Relaxed surfaces of MnCu2Te3 (Imm2)

Miller indices refer to the conventional cell with roughly a = 12.8 Å, b = 4.3 Å, c = 6.0 Å. A slab's termination, or an adsorbate's site, needn't be the most stable one. Unless it was free, the lattice is the bulk crystal's, which may come from another functional.

A (100) slab (8 Cu, 4 Mn and 12 Te atoms, net moment 14.3 μB), relaxed in r2SCAN:
24
Lattice="4.1362 0 0 0 12.166 0 0 0 27" pbc="T T F"
Te 2.068 10.868 7.433
Te 0 1.514 8.986
Mn 0 10.915 9.171
Te 0 7.816 9.402
Cu 2.068 9.232 9.383
Cu 2.068 2.369 10.167
Te 2.068 4.686 11.137
Cu 0 0.432 11.293
Cu 0 6.177 11.36
Te 2.068 10.956 11.418
Te 0 1.675 13.5
Mn 2.068 3.421 13.5
Te 0 7.592 13.5
Mn 2.068 9.268 13.5
Cu 0 6.177 15.64
Te 2.068 10.956 15.582
Cu 0 0.432 15.707
Te 2.068 4.686 15.863
Cu 2.068 2.369 16.833
Te 0 7.816 17.598
Cu 2.068 9.232 17.617
Mn 0 10.915 17.829
Te 0 1.514 18.014
Te 2.068 10.868 19.567

A (301) slab (8 Cu, 4 Mn and 12 Te atoms, net moment 14.6 μB), relaxed in r2SCAN with the first 12 atoms held:
24
Lattice="4.1362 0 0 2.0681 11.1223 0 0 0 25.6815" pbc="T T F"
Te 2.068 3.646 10.618
Te 4.136 7.514 10.639
Te 4.136 0.013 10.763
Cu 2.068 8.707 11.531
Cu 2.068 1.263 11.573
Mn 4.136 5.032 11.585
Te 2.068 1.382 14.118
Te 2.068 8.636 14.097
Te 4.136 5.004 14.241
Cu 4.136 2.575 15.009
Cu 2.068 6.253 15.051
Mn 4.136 10.022 15.063
Te 4.137 9.816 7.175
Te 4.136 2.52 7.262
Te 2.068 6.167 7.446
Cu 2.068 3.738 8.041
Mn 4.137 0.043 8.099
Cu 4.136 7.433 8.09
Mn 2.068 3.878 16.277
Cu 4.137 0.269 16.902
Cu 4.14 7.647 17.083
Te 4.136 2.71 17.643
Te 2.072 6.285 17.655
Te 4.137 10.098 17.713

A (501) slab (10 Cu, 5 Mn and 15 Te atoms, net moment 17.7 μB), relaxed in r2SCAN with the first 12 atoms held:
30
Lattice="4.1362 0 0 2.0681 16.4838 0 0 0 25.8389" pbc="T T F"
Cu 2.068 1.972 10.923
Te 4.136 13.498 11.038
Cu 2.068 14.851 11.658
Te 2.068 9.712 11.834
Mn 4.136 11.271 12.486
Te 4.136 6.192 12.741
Cu 2.068 7.584 13.27
Te 2.068 2.626 13.385
Cu 4.136 3.979 14.005
Te 2.068 15.324 14.181
Mn 2.068 0.399 14.833
Te 4.136 11.804 15.088
Te 4.136 15.307 7.449
Te 2.068 11.602 7.969
Cu 4.136 12.963 8.442
Te 4.136 8.036 8.835
Mn 2.068 14.619 9.024
Cu 2.068 9.422 9.285
Te 2.068 4.149 9.595
Mn 4.136 5.717 10.067
Te 4.136 0.562 10.377
Mn 2.068 5.509 14.934
Cu 4.136 9.306 15.078
Te 2.068 8.09 15.835
Cu 2.068 13.233 15.78
Cu 4.136 2.145 16.162
Te 4.136 4.676 16.527
Cu 4.136 15.13 17.329
Te 2.068 1.168 17.355
Te 2.068 13.986 18.173

A (101) slab (4 Cu, 2 Mn and 6 Te atoms, net moment 7 μB), relaxed in r2SCAN with the first 6 atoms held:
12
Lattice="4.1362 0 0 2.0681 7.0498 0 0 0 24.9097" pbc="T T F"
Cu 2.068 3.245 10.431
Te 2.068 5.737 10.961
Cu 4.136 6.423 12.282
Te 2.068 1.917 12.628
Mn 4.136 2.646 14.152
Te 4.136 5.272 14.555
Te 4.136 6.101 7.506
Mn 4.136 0.067 8.703
Te 4.136 2.667 9.091
Cu 2.068 0.932 15.236
Cu 2.068 6.522 15.254
Te 4.136 1.596 16.622
